Relaxed point defects in LiTaMgO4 (P4122)

Each is one defect in a periodic cell, named by the atoms that it adds and removes. Nearby atoms may have rearranged, and its site needn't be the most stable one. Unless it was free, the lattice is the bulk crystal's, which may come from another functional.

One Ta vacancy (Li16Mg16O64Ta15, net moment 1 μB), relaxed in r2SCAN:
111
Lattice="6.1002 6.1002 -8.3965 6.1002 -6.1002 -8.3965 -6.1002 -6.1002 -8.3965" pbc="T T T"
Li 4.743 -6.089 -23.089
Mg 7.568 -4.577 -22.07
O 4.43 -6.23 -20.963
O 7.674 -3.014 -20.845
Mg 4.509 -4.554 -19.982
O 2.946 -7.731 -19.018
O 9.048 -1.694 -19.038
O 6.171 -4.49 -18.918
Ta 7.384 -3.066 -18.876
Ta 1.433 -9.278 -18.751
O 2.957 -4.419 -18.754
O 6.167 -1.622 -18.778
Mg 4.55 -7.616 -17.887
Mg 4.435 -1.582 -17.842
Mg 10.648 -1.538 -17.837
O 1.612 -3.144 -16.969
O 1.4 -9.228 -16.887
O 7.711 -3.161 -16.923
O 1.599 -5.966 -16.753
O 4.468 -5.967 -16.774
Ta 3.03 -4.767 -16.834
Li 6.096 -4.775 -16.768
O 4.428 -3.14 -16.649
O 4.215 0.149 -16.527
Mg 1.508 -7.67 -15.772
Mg 7.652 -1.54 -15.774
Mg 1.524 -2.49 -15.156
O 3.177 1.332 -14.956
O 2.956 -4.282 -14.862
O -0.157 -1.576 -14.752
O 5.95 -1.586 -14.802
O -0.17 -10.577 -14.696
Ta -1.374 -9.129 -14.721
O -0.169 -7.692 -14.738
Li 4.875 -6.074 -14.662
Li -1.297 -6.049 -14.697
O -0.02 -4.313 -14.69
Ta -1.411 -2.982 -14.688
Ta 4.749 -3.007 -14.692
O 3.1 -7.868 -14.59
O 5.938 -4.459 -14.635
O 9.235 -1.604 -14.585
O 3.149 -1.609 -14.524
Li 5.009 0.064 -14.459
Mg 7.659 -4.477 -13.623
Mg 7.648 1.596 -13.637
Mg 1.517 -4.693 -13.518
O -1.667 -2.942 -12.751
O -1.661 -9.04 -12.749
O 4.445 -2.95 -12.737
Li -0.041 -7.471 -12.62
Ta 3.057 -7.541 -12.592
O 1.571 -6.365 -12.628
O -1.613 -6.213 -12.595
O 4.415 -6.239 -12.603
Ta 3.074 -1.306 -12.572
Ta 9.044 -1.347 -12.57
Li -0.071 -1.247 -12.576
O 1.622 -0.11 -12.622
O 7.679 -0.071 -12.634
O 1.625 -2.951 -12.531
O 7.683 -2.849 -12.529
O 4.504 -0.106 -12.542
Li 6.139 -1.459 -12.429
Mg -1.642 -4.524 -11.539
Mg 4.542 -4.548 -11.547
Mg 4.518 1.573 -11.532
O -3.188 -7.675 -10.65
O -3.315 -4.508 -10.616
O 0.09 -4.473 -10.584
Ta 1.315 -3.045 -10.551
O 2.951 -1.66 -10.641
Li 1.252 -6.106 -10.502
O 6.174 -4.519 -10.51
O 6.241 -1.654 -10.521
O 0.132 -1.591 -10.511
Li 7.298 -0.059 -10.502
Li 1.305 0.019 -10.498
O 6.198 1.662 -10.538
Ta 7.403 3.102 -10.506
O 6.206 4.538 -10.488
O 2.906 -4.469 -10.397
O 2.905 1.622 -10.36
Mg 4.616 -1.571 -9.497
O 1.594 -3.136 -8.582
O 4.435 -5.949 -8.462
Li 5.962 -4.504 -8.481
O 4.482 0.124 -8.462
O 1.544 -5.948 -8.38
Ta 2.996 -4.755 -8.419
Li -0.024 -4.527 -8.392
O 1.599 0.136 -8.354
Ta 3.051 1.332 -8.404
Li 6.083 1.338 -8.439
O 4.409 -3.139 -8.28
O -1.429 -3.022 -8.276
O 4.419 2.961 -8.276
O -3.043 -5.428 -7.767
Mg 1.561 -1.55 -7.38
O 3.104 -4.435 -6.464
Ta -1.29 -2.953 -6.433
O 3.165 1.63 -6.434
O -0.11 -4.423 -6.271
O -0.078 -1.559 -6.271
O 3.128 -1.637 -6.183
O -1.731 -3.027 -4.395
O 1.6 -0.12 -4.318
Li 0.012 -1.278 -4.215
Ta 3.044 -1.31 -4.23
O 1.634 -2.922 -4.061
Li 1.405 0.16 -2.341
